Relaxed point defects in BiTa3O9 (Pnma)

Each is one defect in a periodic cell, named by the atoms that it adds and removes. Nearby atoms may have rearranged, and its site needn't be the most stable one. Unless it was free, the lattice is the bulk crystal's, which may come from another functional.

One O vacancy (Bi8O71Ta24, charge +2), loosely relaxed in r2SCAN:
103
Lattice="6.5445 -7.6802 0 -6.5445 -7.6802 0 0 0 -12.5652" pbc="T T T"
Ta 0.039 -15.31 -12.535
O 0.374 -13.413 -12.312
O 0.434 -5.76 -12.286
Bi -3.649 -5.431 -12.088
O -1.904 -11.728 -12.035
O 4.688 -7.543 -11.976
Bi 2.953 -5.759 -12.005
O -1.866 -4.103 -12.02
O -1.904 -7.508 -11.916
O 0.135 -11.257 -10.603
O -6.226 -7.915 -10.577
O 0.202 -7.928 -10.579
O 0.154 -3.643 -10.591
O 2.698 -11.523 -10.54
O 2.702 -7.537 -10.467
O 2.673 -4.064 -10.484
O -2.069 -9.584 -10.158
O 4.666 -9.614 -10.096
O 4.58 -5.768 -10.101
O -2.195 -5.827 -10.029
Ta -1.853 -11.507 -9.863
Ta 4.659 -7.708 -9.856
Ta -1.845 -3.845 -9.865
Ta -1.714 -7.7 -9.84
O 1.56 -13.523 -9.255
Ta 1.418 -11.553 -9.003
Ta 1.413 -3.858 -8.99
Ta 1.458 -7.738 -8.945
Ta -5.315 -7.687 -8.812
O 1.433 -5.799 -8.821
O 1.227 -9.651 -8.633
O 1.203 -1.95 -8.639
O -3.246 -7.85 -8.455
O -0.561 -11.915 -8.403
O -0.598 -4.223 -8.397
O -3.088 -11.295 -8.256
O 3.442 -11.289 -8.272
O -0.566 -7.438 -8.347
O 5.904 -7.34 -8.326
O 3.439 -7.958 -8.237
O 1.44 -11.909 -6.911
O 1.405 -7.506 -6.799
O -5.153 -7.367 -6.817
O 1.389 -4.068 -6.827
Bi -0.331 -5.712 -6.706
Bi -0.443 -13.312 -6.562
O -2.747 -5.765 -6.604
O 3.703 -5.76 -6.53
Ta -3.312 -11.459 -6.29
Ta 3.265 -11.496 -6.301
Ta 3.278 -7.651 -6.255
Ta -3.25 -7.628 -6.339
O -3.679 -9.565 -6.098
O 2.826 -9.628 -6.015
O -1.393 -11.317 -5.766
Bi 0.328 -9.533 -5.773
O -1.394 -7.924 -5.784
O -1.384 -3.632 -5.763
O 5.144 -7.929 -5.723
Bi 0.264 -1.926 -5.709
O -3.44 -7.425 -4.368
O 3.113 -7.453 -4.286
O -3.42 -4.131 -4.327
O 3.118 -4.068 -4.32
O 0.615 -11.292 -4.224
O -5.944 -7.916 -4.177
O 0.591 -7.938 -4.189
O 0.603 -3.601 -4.188
O -1.227 -13.448 -3.974
O -1.215 -5.77 -3.977
O -1.355 -9.603 -3.789
O -1.338 -1.928 -3.766
Ta -1.409 -11.531 -3.588
Ta -1.434 -7.659 -3.607
Ta 5.133 -7.663 -3.557
Ta -1.424 -3.879 -3.574
Ta 1.864 -11.548 -2.723
Ta -4.691 -7.655 -2.695
Ta 1.838 -7.665 -2.683
Ta 1.868 -3.874 -2.704
O -4.598 -9.601 -2.496
O 1.946 -9.613 -2.5
O 2.036 -5.769 -2.371
O -4.493 -5.766 -2.335
O -2.659 -11.298 -2.098
O -2.676 -7.897 -2.113
O 3.874 -7.902 -2.061
O -2.667 -3.621 -2.092
O -0.146 -15.107 -1.957
O -0.144 -11.762 -1.997
O -0.179 -7.406 -1.98
O -0.156 -4.116 -1.976
Bi -2.98 -9.587 -0.553
O 1.882 -11.347 -0.538
Bi 3.571 -9.517 -0.512
O -4.655 -7.921 -0.493
O 1.844 -7.915 -0.532
O 1.89 -3.648 -0.542
O -0.441 -9.582 -0.3
O -0.419 -1.922 -0.262
Ta -0.069 -11.46 -0.018
Ta -0.043 -7.618 -0.011
Ta 0.022 -3.785 -0.022

One O vacancy (Bi8O71Ta24, charge +1, atomic moments summing to 0.6 μB), loosely relaxed in r2SCAN:
103
Lattice="6.5445 -7.6802 0 -6.5445 -7.6802 0 0 0 -12.5652" pbc="T T T"
Ta 0.02 -15.317 -12.548
O 0.352 -13.422 -12.322
O 0.429 -5.759 -12.286
O -1.895 -11.73 -12.035
O -1.912 -7.476 -11.964
O 4.667 -7.53 -11.994
Bi 2.961 -5.761 -11.999
Bi -3.623 -5.553 -12.008
O -1.872 -4.11 -12.018
O 0.144 -11.257 -10.6
O -6.286 -7.913 -10.599
O 0.172 -7.932 -10.586
O 0.155 -3.63 -10.591
O 2.698 -11.539 -10.523
O 2.689 -7.528 -10.468
O 2.672 -4.048 -10.485
O -2.067 -9.596 -10.188
O 4.643 -9.605 -10.124
O 4.561 -5.762 -10.109
O -2.139 -5.793 -10.025
Ta -1.853 -11.508 -9.871
Ta -1.782 -7.712 -9.859
Ta 4.678 -7.707 -9.858
Ta -1.843 -3.833 -9.86
O 1.561 -13.475 -9.15
Ta 1.425 -11.529 -8.994
Ta 1.434 -7.724 -8.959
Ta 1.418 -3.846 -8.985
Ta -5.214 -7.693 -8.892
O 1.435 -5.785 -8.831
O 1.214 -9.625 -8.616
O 1.22 -1.942 -8.633
O -0.569 -11.896 -8.405
O -3.161 -7.875 -8.362
O -0.582 -7.407 -8.364
O 5.943 -7.318 -8.378
O -0.593 -4.189 -8.386
O -3.086 -11.286 -8.255
O 3.448 -11.266 -8.258
O 3.448 -7.954 -8.239
O 1.431 -11.875 -6.89
O 1.399 -7.492 -6.809
O -5.142 -7.372 -6.828
O 1.397 -4.073 -6.827
Bi -0.348 -5.735 -6.725
Bi -0.418 -13.359 -6.634
O -2.765 -5.759 -6.584
O 3.706 -5.76 -6.539
Ta -3.302 -11.466 -6.285
Ta 3.259 -11.492 -6.29
Ta 3.273 -7.653 -6.268
Ta -3.269 -7.633 -6.334
O -3.691 -9.572 -6.067
O 2.82 -9.619 -6.006
O -1.39 -11.32 -5.764
Bi 0.314 -9.542 -5.767
O -1.394 -7.915 -5.758
O -1.389 -3.63 -5.758
O 5.143 -7.924 -5.74
Bi 0.278 -1.93 -5.728
O 3.116 -7.45 -4.292
O -3.429 -7.429 -4.339
O -3.42 -4.126 -4.318
O 3.119 -4.078 -4.317
O 0.616 -11.294 -4.213
O -5.94 -7.92 -4.193
O 0.598 -7.939 -4.189
O 0.606 -3.602 -4.192
O -1.231 -13.451 -3.964
O -1.217 -5.769 -3.962
O -1.346 -9.607 -3.782
O -1.332 -1.929 -3.781
Ta -1.408 -11.538 -3.59
Ta -1.437 -7.664 -3.603
Ta 5.134 -7.668 -3.568
Ta -1.419 -3.878 -3.577
Ta 1.864 -11.555 -2.71
Ta -4.688 -7.663 -2.701
Ta 1.844 -7.67 -2.684
Ta 1.867 -3.874 -2.699
O -4.609 -9.606 -2.503
O 1.93 -9.616 -2.492
O 2.038 -5.772 -2.371
O -4.503 -5.773 -2.347
O -2.662 -11.294 -2.098
O -2.676 -7.915 -2.102
O 3.875 -7.926 -2.072
O -2.665 -3.603 -2.096
O -0.149 -15.116 -1.974
O -0.149 -11.763 -1.993
O -0.173 -7.41 -1.981
O -0.156 -4.117 -1.978
O 1.884 -11.37 -0.531
Bi -2.977 -9.587 -0.531
Bi 3.569 -9.547 -0.507
O -4.667 -7.924 -0.498
O 1.85 -7.912 -0.535
O 1.881 -3.643 -0.543
O -0.445 -9.582 -0.293
O -0.446 -1.927 -0.271
Ta -0.045 -11.466 -0.017
Ta -0.034 -7.621 -0.01
Ta 0.009 -3.793 -0.018

One Ta vacancy (Bi8O72Ta23, charge -5), loosely relaxed in r2SCAN:
103
Lattice="6.5445 -7.6802 0 -6.5445 -7.6802 0 0 0 -12.5652" pbc="T T T"
Ta 0.038 -11.574 -12.544
O 0.451 -5.793 -12.28
Bi -3.915 -6.04 -12.228
O 0.53 -13.295 -12.091
O -1.866 -11.752 -11.988
O -1.88 -7.468 -11.979
Bi 2.991 -5.831 -12.041
O 4.579 -7.465 -11.923
O -1.842 -4.154 -11.938
O 0.132 -7.963 -10.571
O 0.17 -3.536 -10.594
O 2.643 -11.757 -10.461
O 0.128 -11.147 -10.548
O -3.899 -7.428 -10.466
O 2.59 -7.427 -10.458
O 2.644 -4.064 -10.471
O 0.111 -0.36 -10.436
O -2.11 -9.605 -10.19
O 4.438 -9.612 -10.192
O 4.534 -5.747 -9.988
Ta -1.854 -11.498 -9.886
Ta -1.872 -7.701 -9.861
Ta 4.763 -7.701 -9.946
Ta -1.895 -3.852 -9.931
O -1.885 -5.786 -9.833
Ta 1.423 -11.51 -8.99
Ta -5.23 -7.705 -9.008
Ta 1.418 -7.728 -8.959
Ta 1.4 -3.796 -8.997
O 1.374 -13.432 -8.765
O 1.248 -5.751 -8.793
O 1.263 -9.605 -8.597
O 1.252 -1.929 -8.541
O -0.61 -11.781 -8.374
O -0.604 -3.995 -8.379
O 3.433 -7.93 -8.259
O -0.591 -7.551 -8.34
O 5.915 -7.32 -8.319
O -3.123 -11.261 -8.249
O 3.427 -11.279 -8.247
O -3.114 -7.95 -8.24
Bi -0.314 -5.753 -6.9
Bi -0.324 -13.427 -6.768
O 1.393 -11.715 -6.804
O -5.174 -7.467 -6.797
O 1.42 -7.413 -6.811
O 1.401 -4.113 -6.803
O -2.873 -5.769 -6.553
O 3.748 -5.745 -6.566
Ta -3.3 -7.678 -6.283
Ta 3.3 -7.68 -6.283
Ta -3.273 -3.839 -6.283
Ta 3.272 -3.839 -6.283
O -3.747 -9.615 -5.999
O 2.873 -9.591 -6.011
O -1.401 -11.247 -5.763
O -1.42 -7.946 -5.754
O 5.174 -7.893 -5.769
O -1.393 -3.645 -5.761
Bi 0.324 -1.932 -5.798
Bi 0.314 -9.607 -5.666
O -3.433 -7.43 -4.306
O 3.114 -7.41 -4.325
O -3.426 -4.081 -4.318
O 3.123 -4.099 -4.316
O 0.604 -11.365 -4.187
O -5.915 -8.039 -4.247
O 0.591 -7.808 -4.226
O 0.61 -3.579 -4.192
O -1.252 -13.431 -4.025
O -1.263 -5.755 -3.968
O -1.247 -9.609 -3.774
O -1.372 -1.928 -3.8
Ta -1.399 -11.564 -3.568
Ta 5.23 -7.654 -3.558
Ta -1.418 -7.632 -3.607
Ta -1.422 -3.851 -3.575
O 1.886 -9.574 -2.733
Ta 1.872 -7.658 -2.704
Ta 1.855 -3.862 -2.68
Ta 1.895 -11.507 -2.634
O -4.536 -9.612 -2.578
Ta -4.763 -7.659 -2.621
O 2.111 -5.754 -2.375
O -4.436 -5.748 -2.372
O -0.11 -15 -2.13
O -2.644 -11.295 -2.095
O -2.59 -7.934 -2.107
O 3.899 -7.933 -2.1
O -2.643 -3.6 -2.104
O -0.17 -11.824 -1.972
O -0.132 -7.396 -1.994
O -0.128 -4.212 -2.017
O 1.842 -11.205 -0.628
O -4.578 -7.895 -0.643
O 1.879 -7.892 -0.587
O 1.866 -3.608 -0.578
Bi -2.988 -9.53 -0.523
O -0.53 -2.065 -0.475
O -0.452 -9.568 -0.286
Bi 3.911 -9.319 -0.335
Ta 0 -7.68 0
Ta -0.037 -3.787 -0.021

One Ta vacancy (Bi8O72Ta23, charge -4, atomic moments summing to 0.9 μB), loosely relaxed in r2SCAN:
103
Lattice="6.5445 -7.6802 0 -6.5445 -7.6802 0 0 0 -12.5652" pbc="T T T"
Ta 0.034 -11.555 -12.547
O 0.468 -5.795 -12.274
Bi -3.915 -6.031 -12.181
O 0.534 -13.296 -12.105
O -1.862 -11.751 -11.997
O -1.884 -7.446 -11.986
Bi 2.977 -5.817 -12.039
O -1.854 -4.173 -11.951
O 4.572 -7.486 -11.938
O 0.13 -11.151 -10.551
O 0.133 -7.968 -10.576
O 0.164 -3.548 -10.599
O 2.645 -11.797 -10.464
O -3.899 -7.424 -10.464
O 2.603 -7.425 -10.463
O 2.647 -4.078 -10.471
O 0.102 -0.357 -10.435
O -2.109 -9.608 -10.201
O 4.43 -9.621 -10.211
O 4.556 -5.757 -10.018
Ta -1.854 -11.5 -9.882
Ta -1.867 -7.706 -9.853
Ta 4.759 -7.711 -9.924
Ta -1.893 -3.86 -9.923
O -1.875 -5.792 -9.837
Ta 1.416 -11.517 -8.987
Ta -5.235 -7.707 -9.002
Ta 1.421 -7.731 -8.96
Ta 1.398 -3.801 -8.995
O 1.365 -13.437 -8.766
O 1.248 -5.756 -8.797
O 1.265 -9.61 -8.607
O 1.249 -1.933 -8.547
O -0.613 -11.786 -8.375
O -0.605 -3.996 -8.378
O -3.123 -11.265 -8.253
O 3.421 -11.282 -8.255
O 3.432 -7.936 -8.261
O -0.588 -7.56 -8.339
O 5.91 -7.333 -8.312
O -3.116 -7.953 -8.243
Bi -0.312 -5.758 -6.895
Bi -0.326 -13.429 -6.759
O 1.392 -11.715 -6.806
O -5.174 -7.47 -6.8
O 1.421 -7.417 -6.815
O 1.4 -4.113 -6.806
O -2.875 -5.768 -6.553
O 3.748 -5.745 -6.565
Ta -3.299 -7.678 -6.286
Ta 3.299 -7.681 -6.279
Ta -3.272 -3.839 -6.283
Ta 3.272 -3.839 -6.283
O -3.747 -9.615 -6
O 2.875 -9.592 -6.012
O -1.4 -11.247 -5.759
O -1.421 -7.942 -5.751
O 5.174 -7.889 -5.766
O -1.392 -3.645 -5.759
Bi 0.326 -1.93 -5.805
Bi 0.312 -9.601 -5.671
O -5.91 -8.025 -4.254
O -3.432 -7.424 -4.305
O 3.116 -7.407 -4.323
O -3.42 -4.078 -4.311
O 3.124 -4.095 -4.312
O 0.605 -11.364 -4.188
O 0.588 -7.799 -4.226
O 0.613 -3.575 -4.191
O -1.249 -13.427 -4.019
O -1.265 -5.75 -3.958
O -1.246 -9.603 -3.77
O -1.364 -1.922 -3.8
Ta -1.398 -11.558 -3.57
Ta 5.235 -7.653 -3.563
Ta -1.421 -7.629 -3.605
Ta -1.416 -3.842 -3.579
O 1.874 -9.568 -2.729
Ta 1.867 -7.654 -2.713
Ta 1.854 -3.859 -2.683
Ta 1.893 -11.5 -2.643
Ta -4.759 -7.649 -2.642
O -4.557 -9.603 -2.548
O 2.109 -5.752 -2.364
O -4.429 -5.738 -2.353
O -0.102 -15.003 -2.131
O -2.647 -11.28 -2.095
O -2.602 -7.936 -2.102
O 3.899 -7.936 -2.102
O -2.645 -3.562 -2.101
O -0.164 -11.811 -1.966
O -0.133 -7.392 -1.989
O -0.13 -4.209 -2.015
O 1.854 -11.187 -0.615
O -4.572 -7.874 -0.628
O 1.883 -7.914 -0.58
O 1.862 -3.609 -0.569
Bi -2.975 -9.542 -0.526
O -0.534 -2.064 -0.461
Bi 3.915 -9.33 -0.385
O -0.468 -9.565 -0.292
Ta 0 -7.68 0
Ta -0.034 -3.805 -0.019

One Bi vacancy (Bi7O72Ta24, charge -3), loosely relaxed in r2SCAN:
103
Lattice="6.5445 -7.6802 0 -6.5445 -7.6802 0 0 0 -12.5652" pbc="T T T"
Ta 0.052 -11.546 -12.555
Ta -6.492 -7.672 -12.554
Ta -0.016 -7.678 -12.56
Ta -0.015 -3.859 -12.56
O 0.22 -13.445 -12.439
O 0.448 -5.764 -12.306
O -1.891 -11.669 -12.005
O -1.856 -7.517 -11.992
O 4.652 -7.536 -12.004
O -1.857 -4.005 -11.994
Bi 3.049 -5.769 -11.941
O 0.186 -11.341 -10.603
O -6.358 -7.865 -10.602
O 0.193 -7.904 -10.596
O 0.194 -3.621 -10.597
O 2.708 -11.272 -10.459
O -3.837 -7.93 -10.459
O 2.689 -7.549 -10.468
O 2.69 -3.974 -10.468
O -1.82 -9.623 -10.058
O 4.725 -9.58 -10.056
O 4.518 -5.762 -10.127
Ta -1.906 -7.659 -9.945
O -2.081 -5.761 -9.924
Ta -1.906 -3.862 -9.945
Ta -1.833 -11.489 -9.849
Ta 4.713 -7.713 -9.846
O 1.604 -13.441 -9.027
Ta 1.484 -11.506 -9.013
Ta -5.059 -7.697 -9.011
Ta 1.396 -7.718 -8.969
Ta 1.397 -3.805 -8.97
O 1.468 -5.762 -8.841
O 1.192 -9.607 -8.572
O 1.194 -1.916 -8.574
O -0.566 -11.922 -8.404
O -0.582 -7.374 -8.408
O 5.979 -7.281 -8.403
O -0.582 -4.149 -8.409
O -3.089 -11.266 -8.228
O -3.065 -7.906 -8.215
O 3.454 -7.936 -8.228
O -3.065 -3.616 -8.214
O 1.417 -11.834 -6.852
O -5.128 -7.37 -6.85
O 1.389 -7.457 -6.819
Bi -0.371 -5.76 -6.823
O 1.39 -4.067 -6.821
Bi -0.347 -13.437 -6.714
O -2.798 -5.76 -6.518
O 3.7 -5.761 -6.525
Ta 3.249 -11.521 -6.283
Ta -3.295 -7.678 -6.283
Ta 3.25 -7.684 -6.273
Ta 3.249 -3.835 -6.274
O -3.718 -9.594 -5.999
O 2.824 -9.609 -5.999
O -1.41 -11.281 -5.761
O 5.133 -7.926 -5.761
Bi 0.289 -9.561 -5.66
O -1.402 -7.909 -5.739
O -1.402 -3.611 -5.738
Bi 0.288 -1.959 -5.659
O -3.422 -7.44 -4.299
O 3.115 -7.439 -4.3
O -3.422 -4.084 -4.299
O 3.115 -4.083 -4.3
O 0.577 -11.417 -4.233
O -5.968 -7.784 -4.233
O 0.574 -7.772 -4.209
O 0.573 -3.751 -4.208
O -1.322 -13.442 -3.901
O -1.329 -5.762 -3.869
O -1.228 -9.599 -3.805
O -1.226 -1.924 -3.803
Ta -1.428 -11.541 -3.572
Ta -1.436 -7.653 -3.571
Ta 5.116 -7.661 -3.571
Ta -1.436 -3.87 -3.572
O -4.755 -9.611 -2.76
O 1.79 -9.591 -2.757
Ta 1.834 -11.538 -2.69
Ta -4.71 -7.665 -2.691
Ta 1.85 -7.674 -2.669
Ta 1.85 -3.849 -2.669
O -4.556 -5.761 -2.449
O 2.076 -5.761 -2.347
O -2.685 -11.161 -2.104
O -2.689 -8.046 -2.109
O 3.861 -8.041 -2.103
O -2.689 -3.476 -2.11
O -0.194 -15.127 -1.993
O -0.196 -11.757 -1.993
O -0.183 -7.405 -1.969
O -0.185 -4.12 -1.969
O 1.82 -11.184 -0.633
O -4.722 -8.018 -0.63
O 1.854 -7.98 -0.584
O 1.851 -3.536 -0.587
Bi 3.649 -9.668 -0.366
Bi -2.896 -9.541 -0.366
O -0.477 -9.6 -0.285
O -0.478 -1.926 -0.285

One Bi vacancy (Bi7O72Ta24, charge -2, atomic moments summing to 0.9 μB), loosely relaxed in r2SCAN:
103
Lattice="6.5445 -7.6802 0 -6.5445 -7.6802 0 0 0 -12.5652" pbc="T T T"
Ta 0.053 -11.547 -12.559
Ta -6.491 -7.671 -12.56
Ta -0.011 -3.857 -12.563
O 0.224 -13.445 -12.431
O 0.452 -5.762 -12.298
O -1.891 -11.672 -11.999
O -1.855 -7.512 -11.984
O 4.653 -7.533 -12
O -1.856 -4.008 -11.984
Bi 3.046 -5.77 -11.949
O 0.186 -11.336 -10.598
O -6.359 -7.871 -10.598
O 0.191 -7.911 -10.591
O 0.191 -3.614 -10.591
O 2.707 -11.268 -10.46
O -3.838 -7.937 -10.461
O 2.69 -7.549 -10.47
O 2.69 -3.977 -10.47
O -1.835 -9.625 -10.061
O 4.71 -9.58 -10.059
O 4.513 -5.763 -10.124
Ta -1.895 -7.671 -9.945
O -2.075 -5.761 -9.92
Ta -1.89 -3.853 -9.942
Ta -1.834 -11.5 -9.844
Ta 4.714 -7.704 -9.841
O 1.607 -13.442 -9.054
Ta 1.466 -11.508 -8.996
Ta -5.075 -7.699 -8.998
Ta 1.403 -7.721 -8.969
Ta 1.403 -3.802 -8.968
O 1.456 -5.762 -8.88
O 1.186 -9.609 -8.575
O 1.187 -1.915 -8.573
O -0.567 -11.93 -8.4
O -0.582 -7.352 -8.408
O 5.979 -7.274 -8.399
O -0.581 -4.17 -8.406
O -3.092 -11.268 -8.231
O -3.067 -7.905 -8.224
O 3.451 -7.934 -8.231
O -3.067 -3.615 -8.225
O 1.42 -11.839 -6.86
O -5.125 -7.365 -6.858
O 1.39 -7.447 -6.829
Bi -0.377 -5.761 -6.771
O 1.392 -4.078 -6.83
Bi -0.357 -13.439 -6.686
O -2.795 -5.76 -6.523
O 3.704 -5.761 -6.529
Ta 3.252 -11.52 -6.28
Ta -3.292 -7.68 -6.28
Ta 3.25 -7.683 -6.268
Ta 3.25 -3.836 -6.268
O -3.72 -9.595 -6.006
O 2.823 -9.607 -6.006
O -1.409 -11.283 -5.76
O 5.134 -7.922 -5.761
Bi 0.291 -9.566 -5.65
O -1.398 -7.907 -5.748
O -1.398 -3.614 -5.746
Bi 0.29 -1.954 -5.65
O -3.419 -7.439 -4.302
O 3.115 -7.436 -4.299
O -3.42 -4.082 -4.303
O 3.116 -4.087 -4.299
O 0.577 -11.417 -4.234
O -5.967 -7.785 -4.234
O 0.575 -7.77 -4.21
O 0.575 -3.753 -4.21
O -1.317 -13.442 -3.903
O -1.321 -5.761 -3.886
O -1.23 -9.597 -3.806
O -1.228 -1.925 -3.805
Ta -1.427 -11.541 -3.572
Ta -1.433 -7.653 -3.57
Ta 5.117 -7.663 -3.569
Ta -1.434 -3.869 -3.571
O -4.757 -9.61 -2.766
O 1.788 -9.591 -2.757
Ta 1.835 -11.537 -2.691
Ta -4.707 -7.664 -2.691
Ta 1.851 -7.673 -2.671
Ta 1.85 -3.849 -2.671
O -4.556 -5.761 -2.451
O 2.079 -5.76 -2.339
O -2.686 -11.158 -2.103
O -2.689 -8.044 -2.109
O 3.86 -8.044 -2.102
O -2.69 -3.48 -2.11
O -0.194 -15.125 -1.991
O -0.196 -11.757 -1.991
O -0.184 -7.401 -1.967
O -0.185 -4.122 -1.967
O 1.821 -11.18 -0.629
O -4.721 -8.022 -0.63
O 1.856 -7.981 -0.581
O 1.851 -3.532 -0.586
Bi 3.65 -9.666 -0.379
Bi -2.894 -9.542 -0.379
O -0.48 -9.599 -0.282
O -0.479 -1.927 -0.281
Ta -0.013 -7.678 0.001

One interstitial O atom (Bi8O73Ta24, charge -2), loosely relaxed in r2SCAN:
105
Lattice="6.5445 -7.6802 0 -6.5445 -7.6802 0 0 0 -12.5652" pbc="T T T"
Ta -0.024 -15.311 -12.562
Ta 0.11 -11.269 -12.519
Ta 0.113 -7.933 -12.518
O 0.444 -13.4 -12.269
O 0.45 -5.812 -12.266
Bi -3.667 -5.807 -12.077
Bi 2.872 -5.728 -12.077
O -1.795 -11.674 -11.972
O 1.184 -9.602 -12.044
O -1.796 -7.532 -11.971
O 4.663 -7.472 -12.017
O -1.878 -4.07 -12.014
O 0.151 -3.631 -10.569
O 0.149 -0.22 -10.569
O 2.65 -11.76 -10.486
O 0.129 -11.376 -10.516
O 0.126 -7.835 -10.515
O -3.884 -7.501 -10.48
O 2.647 -7.451 -10.486
O 2.661 -4.03 -10.481
O 4.503 -9.606 -10.199
O -1.975 -9.606 -10.119
O -1.966 -5.758 -9.972
O 4.579 -5.774 -9.979
Ta -1.851 -11.522 -9.876
Ta -1.852 -7.69 -9.872
Ta 4.688 -7.7 -9.887
Ta -1.855 -3.831 -9.888
Ta 1.413 -11.512 -8.969
Ta -5.132 -7.709 -8.965
Ta 1.41 -7.7 -8.968
Ta 1.415 -3.821 -8.967
O 1.367 -13.453 -8.788
O 1.362 -5.757 -8.79
O 1.225 -9.606 -8.632
O 1.217 -1.925 -8.612
O 5.938 -7.449 -8.36
O -0.605 -4.079 -8.359
O -0.605 -11.771 -8.33
O 3.429 -11.259 -8.271
O 3.428 -7.951 -8.272
O -0.605 -7.443 -8.327
O -3.125 -11.274 -8.248
O -3.127 -7.936 -8.247
Bi -0.334 -13.439 -6.794
O 1.41 -11.756 -6.81
O -5.141 -7.462 -6.799
O 1.411 -7.452 -6.809
Bi -0.333 -5.763 -6.796
O 1.406 -4.076 -6.802
O -2.815 -5.764 -6.572
O 3.734 -5.763 -6.573
Ta -3.262 -11.517 -6.274
Ta -3.26 -7.682 -6.273
Ta 3.29 -7.684 -6.311
Ta -3.256 -3.836 -6.309
O -3.687 -9.605 -6.022
O 2.861 -9.604 -6.036
Bi 0.29 -9.607 -5.798
O 5.165 -7.898 -5.762
O -1.38 -3.635 -5.761
Bi 0.312 -1.921 -5.767
O -1.378 -11.313 -5.734
O -1.381 -7.901 -5.733
O 3.118 -7.432 -4.352
O -3.426 -4.1 -4.351
O -3.417 -7.46 -4.305
O 3.13 -4.073 -4.307
O 0.61 -11.197 -4.183
O -5.94 -7.954 -4.193
O 0.609 -8.016 -4.183
O 0.606 -3.574 -4.194
O -1.226 -13.434 -3.922
O -1.226 -5.779 -3.921
O -1.409 -9.606 -3.779
O -1.355 -1.925 -3.822
Ta 5.131 -7.665 -3.596
Ta -1.413 -3.866 -3.597
Ta -1.392 -11.531 -3.536
Ta -1.392 -7.681 -3.535
Ta 1.886 -11.569 -2.724
Ta -4.687 -7.677 -2.695
Ta 1.885 -7.643 -2.726
Ta 1.858 -3.853 -2.696
O -4.628 -9.605 -2.479
O -4.559 -5.779 -2.525
O 1.983 -5.753 -2.531
O 1.909 -9.606 -2.338
O -2.676 -11.292 -2.072
O -2.675 -7.919 -2.071
O 3.876 -7.925 -2.145
O -2.668 -3.605 -2.146
O -0.176 -15.133 -1.981
O -0.117 -11.728 -1.956
O -0.117 -7.481 -1.955
O -0.174 -4.078 -1.983
O 1.982 -7.624 -0.651
O 1.979 -11.583 -0.649
O -0.83 -9.603 -0.592
O -4.662 -7.773 -0.582
O 1.883 -3.761 -0.585
Bi -3.008 -9.606 -0.459
Bi 3.284 -9.601 -0.428
O -0.214 -1.927 -0.161
Ta -0.024 -3.887 0.001

One interstitial O atom (Bi8O73Ta24, charge -1, atomic moments summing to 0.9 μB), loosely relaxed in r2SCAN:
105
Lattice="6.5445 -7.6802 0 -6.5445 -7.6802 0 0 0 -12.5652" pbc="T T T"
Ta -0.024 -15.308 -12.562
Ta 0.075 -11.305 -12.526
Ta 0.08 -7.901 -12.529
O 0.432 -13.391 -12.272
O 0.433 -5.82 -12.275
O -1.807 -11.7 -11.979
O 1.166 -9.608 -12.032
O -1.81 -7.505 -11.978
O 4.662 -7.475 -12.026
Bi -3.644 -5.799 -12.043
Bi 2.897 -5.727 -12.047
O -1.884 -4.064 -12.022
O 0.151 -3.642 -10.573
O 0.15 -0.213 -10.572
O 2.653 -11.751 -10.48
O 0.131 -11.348 -10.52
O 0.131 -7.864 -10.524
O -3.881 -7.492 -10.48
O 2.653 -7.467 -10.482
O 2.665 -4.034 -10.48
O 4.515 -9.607 -10.204
O -1.978 -9.605 -10.145
O -1.972 -5.758 -9.995
O 4.573 -5.774 -10
Ta -1.855 -11.517 -9.865
Ta -1.855 -7.693 -9.865
Ta 4.69 -7.704 -9.879
Ta -1.853 -3.828 -9.879
Ta 1.415 -11.512 -8.959
Ta -5.136 -7.707 -8.964
Ta 1.416 -7.7 -8.961
Ta 1.412 -3.824 -8.966
O 1.371 -13.452 -8.802
O 1.372 -5.761 -8.806
O 1.214 -9.605 -8.623
O 1.21 -1.926 -8.618
O 5.937 -7.44 -8.36
O -0.606 -4.09 -8.359
O -0.607 -11.785 -8.336
O -3.123 -11.266 -8.251
O 3.431 -11.254 -8.268
O 3.431 -7.957 -8.268
O -3.128 -7.943 -8.252
O -0.607 -7.428 -8.337
Bi -0.34 -13.444 -6.777
O 1.411 -11.758 -6.812
O -5.14 -7.459 -6.805
O 1.411 -7.452 -6.812
Bi -0.338 -5.762 -6.779
O 1.407 -4.077 -6.808
O -2.811 -5.764 -6.575
O 3.736 -5.764 -6.575
Ta -3.262 -11.517 -6.276
Ta -3.26 -7.681 -6.277
Ta 3.289 -7.684 -6.307
Ta -3.256 -3.835 -6.306
O -3.69 -9.605 -6.019
O 2.858 -9.604 -6.029
Bi 0.299 -9.606 -5.809
O 5.166 -7.896 -5.757
O -1.378 -3.636 -5.757
Bi 0.315 -1.921 -5.779
O -1.378 -11.314 -5.734
O -1.381 -7.902 -5.737
O -3.417 -7.452 -4.308
O 3.121 -7.43 -4.345
O -3.423 -4.103 -4.346
O 3.129 -4.08 -4.308
O 0.613 -11.197 -4.185
O -5.935 -7.962 -4.191
O 0.612 -8.015 -4.187
O 0.611 -3.568 -4.193
O -1.218 -13.436 -3.923
O -1.218 -5.777 -3.926
O -1.407 -9.606 -3.776
O -1.354 -1.926 -3.815
Ta 5.133 -7.667 -3.595
Ta -1.41 -3.866 -3.596
Ta -1.392 -11.532 -3.545
Ta -1.393 -7.68 -3.547
Ta 1.885 -11.564 -2.73
Ta -4.684 -7.67 -2.701
Ta 1.882 -7.647 -2.731
Ta 1.861 -3.862 -2.703
O -4.561 -5.773 -2.505
O 1.984 -5.758 -2.508
O -4.628 -9.606 -2.448
O 1.909 -9.606 -2.332
O -2.678 -11.292 -2.078
O -2.679 -7.919 -2.079
O 3.873 -7.931 -2.14
O -2.67 -3.601 -2.141
O -0.172 -15.135 -1.977
O -0.119 -11.727 -1.957
O -0.122 -7.481 -1.96
O -0.171 -4.078 -1.98
O 1.972 -11.558 -0.628
O -0.832 -9.603 -0.583
O -4.653 -7.76 -0.568
O 1.968 -7.653 -0.633
O 1.891 -3.771 -0.568
Bi -3.026 -9.604 -0.498
Bi 3.355 -9.601 -0.454
O -0.217 -1.926 -0.164
Ta -0.025 -3.883 -0.001
